Relaxed surfaces of Nb3S3Se (P21/m)

Miller indices refer to the conventional cell with roughly a = 9.7 Å, b = 3.4 Å, c = 9.7 Å, beta = 120.0°. A slab's termination, or an adsorbate's site, needn't be the most stable one. Unless it was free, the lattice is the bulk crystal's, which may come from another functional.

A (100) slab (12 Nb, 12 S and 4 Se atoms), relaxed in r2SCAN+rVV10 with the first 10 atoms held:
28
Lattice="3.3879 0 0 0 9.8643 0 0 0 29.8538" pbc="T T F"
Nb 0.847 1.373 12.335
Nb 2.541 3.66 12.575
Nb 0.847 7.993 13.496
S 2.541 0.074 13.798
Se 2.541 6.09 13.908
S 0.847 2.976 14.218
Nb 0.847 0.776 15.636
S 0.847 8.21 16.104
S 2.541 1.855 17.052
Nb 2.541 9.289 17.519
Nb 0.847 5.492 7.488
S 0.847 3.146 7.735
S 2.541 6.72 8.748
Nb 2.541 4.237 9.184
S 2.541 2.064 10.686
Se 0.847 8.8 10.997
S 0.847 4.958 11.095
Nb 2.541 6.902 11.421
S 2.541 7.175 19.048
Se 0.847 4.093 19.109
S 0.847 0.215 19.36
Nb 2.541 2.178 19.595
Nb 0.847 6.444 20.689
Nb 2.541 8.849 20.84
Nb 0.847 3.354 21.56
Se 2.541 1.5 22.174
S 2.541 5.131 22.169
S 0.847 8.122 22.458

A (001) slab (12 Nb, 12 S and 4 Se atoms), relaxed in r2SCAN+rVV10 with the first 10 atoms held:
28
Lattice="3.3879 0 0 0 9.6604 0 0 0 30.2405" pbc="T T F"
Nb 2.541 5.528 12.604
S 2.541 3.086 12.991
S 0.847 6.575 14.043
Nb 0.847 4.132 14.43
Se 0.847 1.728 15.81
S 2.541 4.705 16.301
S 2.541 8.41 16.476
Nb 0.847 6.639 16.66
Nb 2.541 1.088 17.649
Nb 0.847 3.433 17.805
Se 0.847 6.849 7.401
S 2.541 0.167 7.779
S 2.541 3.703 8.004
Nb 0.847 1.949 8.383
Nb 2.541 6.101 9.212
Nb 0.847 8.569 9.3
Nb 2.541 2.965 10.407
S 0.847 1.183 10.675
S 0.847 4.895 10.72
Se 2.541 7.854 11.137
Nb 2.541 7.542 18.792
S 0.847 5.774 18.985
S 0.847 9.473 19.164
Se 2.541 2.78 19.644
Nb 2.541 0.399 21.102
S 2.541 7.569 21.455
S 0.847 1.448 22.578
Nb 0.847 8.753 22.755
